Relaxed structures: Sc2W2BC2

Biaxial strain was applied to Sc2W2BC2 in the (001) plane. Positive strain is tensile. Indices refer to the conventional cell of the ordered crystal (P1). The atoms and the rest of the lattice relaxed, so that the only stress is the imposed one.

Sc2W2BC2 (P1), -1.6% biaxial strain in the (001) plane, relaxed in r2SCAN:
14
Lattice="-2.1699 5.2325 0.0036 3.0854 0.6185 5.5779 6.2776 -0.041 0.0124" pbc="T T T"
B -2.161 5.22 0.009
Sc 4.431 1.24 0.645
W 1.2 1.602 0.562
C -0.275 2.775 1.424
B 2.798 2.793 1.376
Sc 4.417 4.267 2.213
W 1.308 3.972 2.294
C 4.673 0.292 2.8
W 5.838 1.849 3.317
Sc 2.808 1.567 3.434
C 4.392 3.04 4.213
C 7.467 3.024 4.164
Sc 2.782 4.528 4.939
W 5.994 4.212 4.973

Sc2W2BC2 (P1), -1.6% biaxial strain in the (001) plane, relaxed in PBEsol:
14
Lattice="-2.113 5.1796 0.0322 3.0446 0.6595 5.5208 6.2111 0.0002 -0.0017" pbc="T T T"
B -2.104 5.166 0.039
Sc 4.398 1.269 0.638
W 1.223 1.576 0.581
C -0.263 2.753 1.42
B 2.791 2.808 1.368
Sc 4.386 4.272 2.203
W 1.289 3.982 2.271
C 4.619 0.333 2.763
W 5.806 1.872 3.298
Sc 2.791 1.594 3.404
C 7.401 3.074 4.125
C 4.352 3.057 4.178
W 5.918 4.266 4.912
Sc 2.764 4.523 4.902

Sc2W2BC2 (P1), -1.6% biaxial strain in the (001) plane, relaxed in HSE06:
14
Lattice="-2.1691 5.2203 -0.0033 3.087 0.6109 5.5629 6.2631 -0.046 0.0228" pbc="T T T"
B -2.161 5.207 0.001
W 1.194 1.603 0.557
Sc 4.425 1.236 0.65
C -0.276 2.771 1.415
B 2.796 2.781 1.378
Sc 4.405 4.245 2.21
W 1.309 3.953 2.285
C 4.667 0.285 2.798
W 5.824 1.841 3.312
Sc 2.809 1.565 3.428
C 4.381 3.03 4.2
C 7.454 3.004 4.159
Sc 2.777 4.508 4.923
W 5.987 4.185 4.966

Sc2W2BC2 (P1), -0.8% biaxial strain in the (001) plane, relaxed in r2SCAN:
14
Lattice="-2.1876 5.2752 -0.0116 3.1115 0.6078 5.5557 6.3287 -0.0413 0.0135" pbc="T T T"
B -2.178 5.263 -0.008
W 1.2 1.622 0.547
Sc 4.469 1.25 0.637
C -0.273 2.799 1.412
B 2.817 2.803 1.366
Sc 4.449 4.291 2.193
W 1.328 3.993 2.28
C 4.712 0.287 2.789
W 5.878 1.86 3.294
Sc 2.834 1.572 3.416
C 7.525 3.032 4.141
C 4.432 3.06 4.189
Sc 2.804 4.551 4.911
W 6.052 4.224 4.953

Sc2W2BC2 (P1), -0.8% biaxial strain in the (001) plane, relaxed in PBEsol:
14
Lattice="-2.1302 5.2217 0.0161 3.0699 0.6473 5.4977 6.2616 0.0002 -0.0012" pbc="T T T"
B -2.121 5.209 0.021
Sc 4.436 1.279 0.63
W 1.223 1.596 0.565
C -0.262 2.777 1.406
B 2.81 2.817 1.358
Sc 4.418 4.296 2.18
W 1.309 4.002 2.256
C 4.657 0.327 2.752
W 5.845 1.883 3.273
Sc 2.816 1.597 3.385
C 7.459 3.081 4.1
C 4.391 3.075 4.151
W 5.976 4.276 4.89
Sc 2.786 4.544 4.872

Sc2W2BC2 (P1), -0.8% biaxial strain in the (001) plane, relaxed in HSE06:
14
Lattice="-2.1868 5.2628 -0.0188 3.1128 0.5997 5.5411 6.3141 -0.0463 0.0238" pbc="T T T"
B -2.178 5.251 -0.016
W 1.195 1.622 0.543
Sc 4.463 1.246 0.642
C -0.275 2.795 1.402
B 2.815 2.791 1.368
Sc 4.438 4.268 2.19
W 1.328 3.974 2.272
C 4.705 0.28 2.788
W 5.864 1.851 3.289
Sc 2.835 1.571 3.41
C 7.512 3.013 4.136
C 4.421 3.049 4.176
W 6.045 4.196 4.946
Sc 2.799 4.531 4.894

Sc2W2BC2 (P1), +0.8% biaxial strain in the (001) plane, relaxed in r2SCAN:
14
Lattice="-2.2229 5.3605 -0.0407 3.1641 0.5885 5.5153 6.4308 -0.042 0.0166" pbc="T T T"
B -2.212 5.35 -0.038
W 1.201 1.663 0.521
Sc 4.546 1.271 0.622
B 2.854 2.825 1.346
C -0.27 2.848 1.387
Sc 4.515 4.338 2.157
W 1.367 4.036 2.256
C 4.789 0.278 2.771
W 5.957 1.883 3.251
Sc 2.887 1.584 3.382
C 4.514 3.1 4.143
C 7.641 3.052 4.099
W 6.17 4.251 4.915
Sc 2.848 4.598 4.859

Sc2W2BC2 (P1), +0.8% biaxial strain in the (001) plane, relaxed in PBEsol:
14
Lattice="-2.1645 5.306 -0.0156 3.1217 0.6249 5.4566 6.3626 0.0002 0.0014" pbc="T T T"
B -2.155 5.295 -0.013
W 1.223 1.636 0.537
Sc 4.512 1.3 0.615
B 2.848 2.838 1.339
C -0.259 2.826 1.38
Sc 4.484 4.343 2.14
W 1.349 4.042 2.23
C 4.734 0.316 2.733
W 5.924 1.905 3.228
Sc 2.869 1.607 3.352
C 4.471 3.112 4.104
C 7.574 3.098 4.056
Sc 2.83 4.588 4.816
W 6.092 4.299 4.85

Sc2W2BC2 (P1), +0.8% biaxial strain in the (001) plane, relaxed in HSE06:
14
Lattice="-2.2222 5.3479 -0.0493 3.1648 0.579 5.5015 6.4159 -0.0471 0.0265" pbc="T T T"
B -2.212 5.337 -0.047
W 1.196 1.663 0.516
Sc 4.539 1.268 0.626
B 2.852 2.813 1.347
C -0.272 2.845 1.377
W 1.367 4.015 2.248
Sc 4.504 4.313 2.154
C 4.783 0.27 2.769
W 5.943 1.872 3.245
Sc 2.887 1.582 3.376
C 7.628 3.03 4.095
C 4.502 3.088 4.131
Sc 2.843 4.576 4.843
W 6.161 4.221 4.907

Sc2W2BC2 (P1), +1.6% biaxial strain in the (001) plane, relaxed in r2SCAN:
14
Lattice="-2.2406 5.4031 -0.0554 3.1908 0.5794 5.4972 6.4818 -0.0423 0.0186" pbc="T T T"
B -2.23 5.393 -0.053
W 1.201 1.684 0.508
Sc 4.585 1.281 0.614
B 2.872 2.837 1.337
C -0.268 2.874 1.375
Sc 4.548 4.361 2.141
W 1.387 4.057 2.245
C 4.828 0.273 2.763
W 5.997 1.895 3.231
Sc 2.914 1.59 3.366
C 4.556 3.12 4.123
C 7.699 3.061 4.081
Sc 2.87 4.622 4.836
W 6.228 4.264 4.898

Sc2W2BC2 (P1), +1.6% biaxial strain in the (001) plane, relaxed in PBEsol:
14
Lattice="-2.1817 5.3482 -0.0315 3.1481 0.6143 5.438 6.4131 0.0002 0.0033" pbc="T T T"
B -2.172 5.338 -0.029
W 1.223 1.658 0.524
Sc 4.55 1.31 0.608
B 2.867 2.849 1.329
C -0.257 2.851 1.368
Sc 4.517 4.366 2.123
W 1.369 4.062 2.218
C 4.772 0.311 2.724
W 5.963 1.916 3.207
Sc 2.895 1.612 3.336
C 7.632 3.106 4.036
C 4.512 3.132 4.082
W 6.151 4.311 4.832
Sc 2.853 4.61 4.791

Sc2W2BC2 (P1), +1.6% biaxial strain in the (001) plane, relaxed in HSE06:
14
Lattice="-2.2399 5.3905 -0.0643 3.1914 0.5694 5.4833 6.4669 -0.0475 0.0285" pbc="T T T"
B -2.229 5.381 -0.063
W 1.198 1.684 0.504
Sc 4.577 1.279 0.618
B 2.87 2.825 1.337
C -0.271 2.87 1.365
Sc 4.537 4.335 2.137
W 1.386 4.037 2.237
C 4.821 0.266 2.761
W 5.983 1.883 3.225
Sc 2.914 1.589 3.36
C 7.686 3.039 4.076
C 4.544 3.108 4.11
Sc 2.865 4.598 4.819
W 6.218 4.234 4.888

Sc2W2BC2 (P1), +1.6% biaxial strain in the (001) plane, other dimensions held, relaxed in r2SCAN:
14
Lattice="-2.2405 5.403 -0.027 3.1878 0.6075 5.5353 6.4818 -0.0423 0.0153" pbc="T T T"
B -2.23 5.392 -0.025
W 1.198 1.688 0.522
Sc 4.59 1.287 0.631
B 2.868 2.845 1.356
C -0.265 2.879 1.402
Sc 4.541 4.371 2.171
W 1.387 4.067 2.278
C 4.826 0.288 2.78
W 5.993 1.913 3.263
Sc 2.917 1.61 3.401
C 7.695 3.082 4.118
C 4.556 3.14 4.166
W 6.229 4.288 4.944
Sc 2.862 4.645 4.882

Sc2W2BC2 (P1), +1.6% biaxial strain in the (001) plane, other dimensions held, relaxed in PBEsol:
14
Lattice="-2.1817 5.3481 0.0002 3.1452 0.6459 5.4763 6.4131 0.0002 -0.0001" pbc="T T T"
B -2.172 5.337 0.002
W 1.219 1.662 0.539
Sc 4.555 1.316 0.625
B 2.863 2.859 1.349
C -0.254 2.857 1.396
Sc 4.511 4.377 2.156
W 1.37 4.074 2.253
C 4.77 0.328 2.742
W 5.959 1.937 3.24
Sc 2.898 1.634 3.371
C 7.628 3.13 4.075
C 4.512 3.154 4.127
Sc 2.845 4.636 4.841
W 6.152 4.337 4.88

Sc2W2BC2 (P1), +1.6% biaxial strain in the (001) plane, other dimensions held, relaxed in HSE06:
14
Lattice="-2.2397 5.3903 -0.0345 3.1885 0.599 5.5208 6.4668 -0.0474 0.0253" pbc="T T T"
B -2.229 5.379 -0.033
W 1.194 1.688 0.519
Sc 4.582 1.284 0.636
B 2.867 2.833 1.357
C -0.268 2.875 1.392
Sc 4.531 4.346 2.168
W 1.386 4.047 2.27
C 4.82 0.281 2.778
W 5.98 1.903 3.257
Sc 2.917 1.609 3.395
C 7.682 3.062 4.114
C 4.544 3.128 4.154
W 6.219 4.259 4.935
Sc 2.857 4.623 4.866
